Relaxed surfaces of Ti6CN (P-31c)

Miller indices refer to the conventional cell with roughly a = 5.2 Å, c = 9.8 Å. A slab's termination, or an adsorbate's site, needn't be the most stable one. Unless it was free, the lattice is the bulk crystal's, which may come from another functional.

A (11-23) slab (12 C, 12 N and 72 Ti atoms), relaxed in r2SCAN with the first 36 atoms held:
96
Lattice="8.9681 0 0 -4.484 12.4421 0 0 0 26.4681" pbc="T T F"
N 0 7.029 11.028
Ti 2.997 12.007 11.395
C 1.495 10.544 11.534
Ti -3.043 12.057 11.457
Ti 0.046 12.065 11.467
Ti -3.043 9.03 11.61
Ti 0.046 9.022 11.6
Ti 2.997 9.08 11.672
N 4.484 1.616 12.039
Ti 1.487 6.594 12.406
C 2.989 5.131 12.545
Ti -1.441 6.644 12.469
Ti 4.438 6.652 12.479
Ti 4.438 3.609 12.611
Ti 7.527 3.617 12.621
Ti 1.487 3.667 12.683
N 4.484 8.645 13.05
Ti 2.997 1.181 13.418
Ti 0.046 1.239 13.49
Ti 5.925 1.231 13.48
Ti 1.441 10.646 13.632
Ti 4.53 10.638 13.622
C -2.989 12.16 13.556
Ti -1.487 10.696 13.694
N 0 3.232 14.062
Ti 5.971 8.21 14.429
Ti -0.046 8.268 14.501
Ti 3.043 8.26 14.491
Ti -0.046 5.225 14.633
Ti 3.043 5.233 14.643
C -1.495 6.747 14.567
Ti 5.971 5.283 14.706
N 0 10.261 15.073
Ti 7.481 2.797 15.44
Ti 1.441 2.847 15.502
Ti 4.53 2.855 15.512
C 1.485 7.346 7.289
Ti 0.044 5.916 7.634
Ti 2.924 8.74 7.611
Ti -2.992 8.853 7.609
Ti 0.088 8.924 7.584
Ti 5.953 5.818 7.733
Ti 2.985 5.921 7.71
N 0.014 10.867 8.161
C 2.966 1.832 8.277
Ti 4.433 0.378 8.492
Ti 1.552 3.338 8.488
Ti 4.371 3.422 8.456
Ti 7.481 3.389 8.502
Ti 7.522 0.365 8.724
Ti 1.469 0.455 8.659
N 4.46 5.417 9.02
Ti 1.513 10.443 9.445
Ti -1.519 10.468 9.393
Ti 4.528 10.442 9.468
Ti -1.471 7.438 9.584
Ti 1.401 7.439 9.572
Ti 4.52 7.427 9.587
C -2.96 8.939 9.572
N -4.47 12.437 10.009
Ti -0.054 5.049 10.393
Ti 3.03 5.015 10.448
Ti 5.955 4.987 10.383
Ti 3.082 1.98 10.544
C 7.455 3.528 10.542
Ti -0.058 1.997 10.582
Ti 5.975 2.001 10.586
C 5.967 1.3 15.571
Ti -3.025 12.272 15.632
Ti 3.016 12.287 15.724
Ti 0.046 12.21 15.841
N 4.469 4.848 16.088
C 2.965 8.327 16.531
Ti 1.494 9.814 16.494
Ti 4.476 9.824 16.494
Ti 4.436 6.839 16.634
Ti -1.373 9.802 16.556
Ti 1.507 6.812 16.697
Ti -1.545 6.86 16.651
N 4.546 11.842 17.051
Ti 2.989 4.402 17.418
Ti 5.921 4.498 17.383
Ti 0.124 1.409 17.613
Ti 2.919 1.534 17.617
Ti 6.056 1.526 17.616
Ti -0.012 4.42 17.569
C 1.484 3.037 17.804
N -0.046 6.364 17.902
N 4.513 0.575 18.195
Ti -2.93 11.345 18.328
Ti 3.127 11.391 18.36
Ti -0.095 8.273 18.547
Ti 2.938 8.402 18.501
Ti -2.978 8.581 18.528
Ti 0.115 11.163 18.555
C -1.485 9.885 18.866
